Relaxed surfaces of K3NaIr8Zn4Ge8 (P4mm)

Miller indices refer to the conventional cell with roughly a = 5.8 Å, c = 13.8 Å. A slab's termination, or an adsorbate's site, needn't be the most stable one. Unless it was free, the lattice is the bulk crystal's, which may come from another functional.

A (001) slab (8 Ge, 8 Ir, 3 K, 1 Na and 4 Zn atoms), relaxed in r2SCAN+rVV10 with the first 8 atoms held:
24
Lattice="5.917 0 0 0 5.917 0 0 0 26.6091" pbc="T T F"
Ge 2.958 0 11.824
Ge 0 2.958 11.824
Zn 1.478 1.478 13.322
Zn 4.439 1.478 13.322
Zn 1.478 4.439 13.322
Zn 4.439 4.439 13.322
Ge 0 0 14.826
Ge 2.958 2.958 14.814
K 2.958 0 7.742
K 0 2.958 7.742
Ge 0 0 9.261
Ge 2.958 2.958 9.262
Ir 1.479 1.479 10.573
Ir 4.438 1.479 10.573
Ir 1.479 4.438 10.573
Ir 4.438 4.438 10.573
Ir 1.479 1.479 16.079
Ir 4.438 1.479 16.079
Ir 1.479 4.438 16.079
Ir 4.438 4.438 16.079
Ge 2.958 0 17.4
Ge 0 2.958 17.4
Na 2.958 2.958 18.315
K 0 0 18.943

A (213) slab (40 Ge, 40 Ir, 15 K, 5 Na and 20 Zn atoms), relaxed in r2SCAN+rVV10 with the first 44 atoms held:
120
Lattice="13.2308 0 0 -2.6462 15.5009 0 0 0 27.6867" pbc="T T F"
Ir 4.63 4.075 11.843
Ir 11.244 4.074 11.84
Ge 0 5.487 11.769
Ge 2.646 2.596 11.952
Ge -1.323 12.303 12.326
Na 9.262 1.793 12.431
Ir 3.308 10.831 12.432
Ir 9.924 10.832 12.433
Ge 1.323 9.42 12.504
Zn -0.661 7.794 12.701
Zn 5.956 7.796 12.703
K 9.262 14.249 12.706
Ge 3.969 6.175 12.899
Ir 1.986 4.752 12.978
Ir 8.601 4.751 12.976
Ge 6.615 3.274 13.088
Ge 2.646 12.978 13.464
Ge 5.292 10.098 13.641
Ir 0.661 11.509 13.569
Ir 7.277 11.509 13.57
K 0 2.049 13.819
Zn 3.307 8.474 13.841
Zn 9.921 8.473 13.839
K 0 14.927 13.842
Ge 7.938 6.842 14.042
Ir -0.662 5.43 14.115
Ir 5.952 5.429 14.113
Ge 10.585 3.951 14.225
Ge 6.615 13.658 14.598
Na 3.969 3.148 14.704
Ir -1.984 12.186 14.705
Ir 4.631 12.187 14.706
Ge 9.262 10.776 14.777
K 6.615 0.104 14.979
Zn 7.278 9.15 14.974
Zn 0.663 9.151 14.976
Ir 3.308 6.106 15.249
Ge 11.908 7.53 15.171
Ir 9.925 6.107 15.251
Ge 1.323 4.629 15.361
Ge 10.585 14.333 15.737
Ir 1.984 12.865 15.843
Ir 8.599 12.864 15.842
Ge 0 11.453 15.913
K 9.613 4.694 6.953
K 6.495 10.91 7.804
Ir 6.726 7.592 8.143
Ge 8.987 8.183 8.101
Ge 1.321 2.946 8.283
Ir 12.366 2.222 8.69
Zn 4.447 6.095 8.725
Zn -0.958 6.974 8.732
Ge 2.277 7.744 8.691
Ge -0.124 9.969 8.883
Zn 1.16 5.582 9.145
Ir 4.449 8.633 9.14
Ir 10.989 8.951 9.084
K 10.45 12.141 9.068
Zn 7.258 5.503 9.188
Zn 11.974 4.615 9.31
Ge 5.325 3.813 9.481
Ge 8.106 1.386 9.551
Ir 2.996 3.928 9.597
Ir 10.012 2.714 9.669
Ge 3.947 10.968 9.99
Na 1.146 0.516 10.114
Ir 1.905 9.602 10.123
Ir 8.497 9.395 10.325
K 1.268 12.795 10.254
Ge 6.489 8.032 10.407
Ge 9.341 4.869 10.574
Ir 7.305 3.405 10.68
Ir 0.612 3.361 10.81
K 5.204 0.808 11.029
Ge 11.851 1.786 11.004
Ge 7.923 11.625 11.172
Ir -0.684 10.141 11.291
Ir 5.894 10.219 11.294
Zn 3.548 8.078 11.362
Ge 10.583 8.688 11.413
K 5.366 13.652 11.368
Zn 8.639 7.048 11.551
Zn 4.595 9.875 16.128
Ge 2.651 8.252 16.27
K 7.884 3.307 16.364
Ir 7.339 6.679 16.39
Ir 0.688 6.796 16.38
Zn 9.753 8.948 16.352
Ge 5.296 5.287 16.504
K 10.634 0.668 16.577
Ge 1.35 15.141 16.711
Ir -0.619 13.569 16.887
Na 11.944 4.547 16.984
Ir 5.925 13.507 17.004
Ge 3.891 12.051 17.095
Ge 6.755 8.883 17.252
Ir 4.737 7.522 17.367
Ir 11.321 7.332 17.557
K 1.405 1.316 17.713
Ge 9.302 5.95 17.699
Ir 3.212 14.195 18.012
Ge 7.763 0.011 18.135
Ir 10.23 12.991 18.083
Ge 7.905 13.136 18.205
Zn 1.253 12.265 18.346
Ir 8.782 8.281 18.523
Zn -1.181 11.318 18.518
Zn 5.969 11.419 18.511
Ir 2.224 7.959 18.594
K 2.852 4.868 18.697
Ge 0.11 6.92 18.783
Zn 8.769 10.822 18.934
Ge 10.948 9.167 19.031
Zn 0.926 9.923 18.961
Ir 0.88 14.639 19.028
Na 6.718 6.307 19.416
Ge -1.31 13.922 19.413
Ir 6.477 9.301 19.512
Ge 4.221 8.709 19.599
K 3.588 12.203 20.736

A (112) slab (24 Ge, 24 Ir, 9 K, 3 Na and 12 Zn atoms), relaxed in r2SCAN+rVV10 with the first 32 atoms held:
72
Lattice="8.3679 0 0 0 15.7251 0 0 0 28.7507" pbc="T T F"
Ir 2.093 4.491 12.024
Ir 6.275 4.491 12.024
K 2.092 1.011 12.308
K 6.276 1.011 12.308
Na 0 13.29 12.613
K 4.184 13.706 12.874
Ir 0 10.263 13.179
Ir 4.184 10.261 13.182
Zn 2.09 6.816 13.486
Zn 6.278 6.816 13.486
Ir 0 3.378 13.796
Ir 4.184 3.378 13.795
Ge 2.092 11.385 13.886
Ge 6.276 11.385 13.886
Ge 0 8.09 14.286
Ge 4.184 8.079 14.279
Ge 2.092 4.435 14.46
Ge 6.276 4.435 14.46
Ge 0 1.148 14.865
Ge 4.184 1.151 14.867
Ir 2.094 9.149 14.952
Ir 6.274 9.149 14.952
Zn 0 5.704 15.255
Zn 4.184 5.702 15.258
Ir 2.091 2.265 15.567
Ir 6.277 2.265 15.567
K 2.092 14.51 15.85
K 6.276 14.51 15.85
Na 4.184 11.064 16.155
K 0 11.479 16.416
Ir 0 8.035 16.724
Ir 4.184 8.037 16.721
Ge 4.184 6.087 7.733
Ge 0 7.193 8.192
K 2.013 3.619 8.593
K 6.355 3.619 8.593
Ir 2.223 6.938 8.758
Ir 6.145 6.938 8.758
Zn 2.055 9.255 9.369
Zn 6.313 9.255 9.369
Ir 4.184 5.584 10.239
Ir 0 5.929 10.489
Ge 4.184 11.517 10.473
Ge 0 11.038 10.627
Ge 2.243 6.747 11.119
Ge 6.125 6.747 11.119
Zn 4.184 8.816 11.146
Ge 4.184 3.348 11.289
Ge 0 3.493 11.276
Ir 2.167 10.694 11.34
Ir 6.201 10.694 11.34
Zn 0 8.347 11.513
Ir 0 1.319 17.26
Ge 2.094 9.169 17.433
Ge 6.274 9.169 17.433
Ge 0 5.818 17.576
Ir 4.184 3.091 17.727
Ge 4.184 5.736 17.7
Ge 2.183 1.822 17.959
Ge 6.185 1.822 17.959
Ir 2.102 6.898 18.409
Ir 6.266 6.898 18.409
Zn 2.19 4.318 18.914
Zn 6.178 4.318 18.914
Zn 0 2.996 19.173
Na 0 8.493 19.768
Ir 0 5.37 19.859
Ir 4.184 5.823 20.118
K 4.184 9.067 20.174
Zn 4.184 3.416 20.251
Ge 1.978 6.196 20.9
Ge 6.39 6.196 20.9

A (112) slab (40 Ge, 40 Ir, 15 K, 5 Na and 20 Zn atoms), relaxed in r2SCAN+rVV10 with the first 32 atoms held:
120
Lattice="8.3679 0 0 0 15.7251 0 0 0 35.8355" pbc="T T F"
Ir 2.091 2.265 15.567
Ir 6.277 2.265 15.567
K 2.092 14.51 15.85
K 6.276 14.51 15.85
Na 4.184 11.064 16.155
K 0 11.479 16.416
Ir 0 8.035 16.724
Ir 4.184 8.037 16.721
Zn 2.094 4.59 17.028
Zn 6.274 4.59 17.028
Ir 0 1.152 17.337
Ir 4.184 1.151 17.338
Ge 2.092 9.158 17.428
Ge 6.276 9.158 17.428
Ge 0 5.853 17.822
Ge 4.184 5.864 17.829
Ge 2.092 2.209 18.002
Ge 6.276 2.209 18.002
Ge 0 14.65 18.409
Ge 4.184 14.647 18.407
Ir 2.09 6.922 18.494
Ir 6.278 6.922 18.494
Zn 0 3.476 18.801
Zn 4.184 3.478 18.797
Ir 2.093 0.039 19.109
Ir 6.275 0.039 19.109
K 2.092 12.283 19.393
K 6.276 12.283 19.393
Na 0 8.837 19.697
K 4.184 9.253 19.959
Ir 0 5.81 20.264
Ir 4.184 5.808 20.267
K 2.085 4.582 8.626
K 6.283 4.582 8.626
Ge 4.184 7.297 8.93
Ge 0 7.352 8.959
Zn 1.947 9.984 10.009
Zn 6.421 9.984 10.009
Ir 2.094 7.607 10.053
Ir 6.274 7.607 10.053
Ge 4.184 11.212 10.724
Ge 0 12.087 10.683
Ir 0 5.914 11.034
Ir 4.184 5.903 11.007
Ge 0 3.419 11.155
Ge 4.184 3.385 11.164
Zn 4.184 8.648 11.356
Zn 0 8.656 11.46
Ir 2.057 11.798 11.681
Ir 6.311 11.798 11.681
Ir 2.095 4.224 12.001
Ir 6.273 4.224 12.001
K 2.018 0.99 12.085
K 6.35 0.99 12.085
Ge 2.107 6.617 12.229
Ge 6.261 6.617 12.229
K 4.184 14.017 12.498
Na 0 13.665 13.102
Ir 4.184 10.672 13.197
Ir 0 10.634 13.278
Ir 0 3.289 13.742
Ir 4.184 3.292 13.751
Ge 0 8.39 14.128
Ge 4.184 8.434 14.102
Ge 2.104 11.714 14.091
Ge 6.264 11.714 14.091
Ge 2.086 4.367 14.383
Ge 6.282 4.367 14.383
Zn 2.124 6.906 14.78
Zn 6.244 6.906 14.78
Ge 0 1.117 14.862
Ge 4.184 1.129 14.866
Ir 2.084 9.403 15.008
Ir 6.284 9.403 15.008
Zn 0 5.538 15.303
Zn 4.184 5.47 15.338
Zn 2.089 2.34 20.614
Zn 6.279 2.34 20.614
Ir 0 14.612 20.832
Ir 4.184 14.649 20.863
Ge 2.088 6.933 20.981
Ge 6.279 6.933 20.981
Ge 0 3.64 21.409
Ge 4.184 3.635 21.371
Ge 2.089 15.67 21.578
Ge 6.278 15.67 21.578
Ge 0 12.314 21.819
Ir 2.092 4.714 22.039
Ir 6.276 4.714 22.039
Ge 4.184 12.465 21.985
Zn 0 1.172 22.186
Zn 4.184 1.225 22.306
Ir 2.081 13.488 22.577
Ir 6.287 13.488 22.577
Na 4.184 6.575 23.251
K 2.104 10.202 23.411
K 6.263 10.202 23.411
K 0 7.072 23.64
Ir 4.184 3.532 23.795
Ir 0 3.848 23.838
Ir 0 12.644 24.252
Ge 0 1.559 24.529
Ge 2.165 4.792 24.527
Ge 6.203 4.792 24.527
Ge 4.184 1.284 24.772
Ir 4.184 14.416 24.812
Ge 2.157 13.201 24.992
Ge 6.211 13.201 24.992
Ir 2.101 2.522 25.466
Ir 6.267 2.522 25.466
Zn 2.188 15.661 25.967
Zn 6.18 15.661 25.967
Zn 0 14.35 26.159
Ir 0 0.997 26.823
Na 0 4.089 26.863
Ir 4.184 1.457 27.186
K 4.184 4.666 27.296
Zn 4.184 14.775 27.322
Ge 1.955 1.787 27.937
Ge 6.413 1.787 27.937
